Relaxed surfaces of Zr4BN3 (Pm-3m)

Miller indices refer to the conventional cell with roughly a = 4.7 Å. A slab's termination, or an adsorbate's site, needn't be the most stable one. Unless it was free, the lattice is the bulk crystal's, which may come from another functional.

A (100) slab (3 B, 9 N and 12 Zr atoms), relaxed in r2SCAN with the first 8 atoms held:
24
Lattice="4.6568 0 0 0 4.6568 0 0 0 26.6421" pbc="T T F"
N 0 0 12.157
Zr 2.328 0 12.157
Zr 0 2.328 12.157
B 2.328 2.328 12.157
Zr 0 0 14.485
N 2.328 0 14.485
N 0 2.328 14.485
Zr 2.328 2.328 14.485
B 2.328 2.328 7.38
N 0 0 7.604
Zr 2.328 0 7.591
Zr 0 2.328 7.591
N 2.328 0 9.775
N 0 2.328 9.775
Zr 2.328 2.328 9.824
Zr 0 0 9.854
N 0 0 16.8
Zr 2.328 0 16.78
Zr 0 2.328 16.78
B 2.328 2.328 16.882
Zr 0 0 18.968
Zr 2.328 2.328 19.11
N 2.328 0 19.161
N 0 2.328 19.161
